Relaxed crystal structures

Li2SrCrO4 (I-42m), relaxed in r2SCAN+U:
{"group": "I-42m", "cell": {"a": 5.282, "c": 6.729}, "sites": [["Li", "4d", 0, 0.5, 0.25], ["Sr", "2a", 0, 0, 0], ["Cr", "2b", 0, 0, 0.5], ["O", "8i", 0.1939, 0.1939, 0.3465]]}

Li3Ni2Cr3O8 (F222), relaxed in r2SCAN+U:
{"group": "F222", "cell": {"a": 11.502, "b": 5.8, "c": 8.405}, "sites": [["Li", "4a", 0, 0, 0], ["Li", "8j", 0.1287, 0.25, 0.25], ["Cr", "4b", 0, 0, 0.5], ["Cr", "8j", 0.621, 0.25, 0.25], ["Ni", "8e", 0.2466, 0, 0], ["O", "8g", 0, 0, 0.2626], ["O", "8i", 0.25, -0.017, 0.25], ["O", "16k", 0.1231, 0.2567, -0.0126]]}

Li4Ni2Cr3O9 (C2), relaxed in r2SCAN+U:
{"group": "C2", "cell": {"a": 5.009, "b": 8.735, "c": 7.044, "beta": 89.54}, "sites": [["Cr", "2a", 0, -0.006, 0], ["Li", "2a", 0, 0.3345, 0], ["Li", "2a", 0, 0.6665, 0], ["Li", "4c", 0.3301, 0.3329, 0.3273], ["Ni", "4c", 0.3368, -0.001, 0.3299], ["Cr", "4c", 0.3272, 0.6721, 0.3286], ["O", "4c", 0.6834, 0.0085, 0.17], ["O", "4c", 0.6687, 0.3351, 0.1681], ["O", "4c", 0.6418, 0.6545, 0.1664], ["O", "2b", 0, 0.0222, 0.5], ["O", "2b", 0, 0.3267, 0.5], ["O", "2b", 0, 0.6635, 0.5]]}

Li3Mg2Cr3O8 (F222), relaxed in r2SCAN+U:
{"group": "F222", "cell": {"a": 11.531, "b": 5.801, "c": 8.391}, "sites": [["Li", "4a", 0, 0, 0], ["Li", "8j", 0.126, 0.25, 0.25], ["Cr", "4b", 0, 0, 0.5], ["Cr", "8j", 0.6207, 0.25, 0.25], ["Mg", "8e", 0.2451, 0, 0], ["O", "8g", 0, 0, 0.2623], ["O", "8i", 0.25, -0.0179, 0.25], ["O", "16k", 0.1237, 0.2575, -0.0117]]}

Li3Co3Cr2O8 (F222), relaxed in r2SCAN+U:
{"group": "F222", "cell": {"a": 11.541, "b": 5.817, "c": 8.516}, "sites": [["Li", "4a", 0, 0, 0], ["Li", "8j", 0.1257, 0.25, 0.25], ["Co", "4b", 0, 0, 0.5], ["Cr", "8j", 0.62, 0.25, 0.25], ["Co", "8e", 0.2474, 0, 0], ["O", "8g", 0, 0, 0.2603], ["O", "8i", 0.25, -0.0195, 0.25], ["O", "16k", 0.1217, 0.2537, -0.0153]]}

Li2MgCr2O5 (C2), relaxed in r2SCAN+U:
{"group": "C2", "cell": {"a": 5.094, "b": 14.403, "c": 5.087, "beta": 110.45}, "sites": [["Li", "2b", 0, 0.1, 0.5], ["Li", "2a", 0, 0.1964, 0], ["Li", "2b", 0, 0.2932, 0.5], ["Li", "2b", 0, 0.897, 0.5], ["Cr", "2a", 0, 0.5977, 0], ["Cr", "2b", 0, 0.6976, 0.5], ["Cr", "2a", 0, 0.7978, 0], ["Cr", "2a", 0, 0.3924, 0], ["Mg", "2a", 0, 0.0004, 0], ["Mg", "2b", 0, 0.4921, 0.5], ["O", "4c", 0.2661, -0.0046, 0.7663], ["O", "4c", 0.2683, 0.0977, 0.2487], ["O", "4c", 0.2741, 0.1974, 0.7507], ["O", "4c", 0.263, 0.2956, 0.24], ["O", "4c", 0.2545, 0.8956, 0.2318]]}

Li3MnCrO5 (C2/m), relaxed in r2SCAN+U:
{"group": "C2/m", "cell": {"a": 4.981, "b": 14.3, "c": 5.023, "beta": 109.04}, "sites": [["Li", "2a", 0, 0, 0], ["Cr", "4g", 0, 0.1984, 0], ["Mn", "4g", 0, 0.4023, 0], ["Li", "2d", 0, 0.5, 0.5], ["Li", "4h", 0, 0.0962, 0.5], ["Li", "4h", 0, 0.3051, 0.5], ["O", "4i", 0.7196, 0, 0.2263], ["O", "8j", 0.7386, 0.1952, 0.2261], ["O", "8j", 0.7576, 0.3954, 0.2243]]}

Li3Mg2Cr3O8 (F222), relaxed in PBEsol:
{"group": "F222", "cell": {"a": 11.445, "b": 5.786, "c": 8.308}, "sites": [["Li", "4a", 0, 0, 0], ["Li", "8j", 0.1256, 0.25, 0.25], ["Cr", "4b", 0, 0, 0.5], ["Cr", "8j", 0.6199, 0.25, 0.25], ["Mg", "8e", 0.2452, 0, 0], ["O", "8g", 0, 0, 0.2611], ["O", "8i", 0.25, -0.0183, 0.25], ["O", "16k", 0.1231, 0.2574, -0.0104]]}
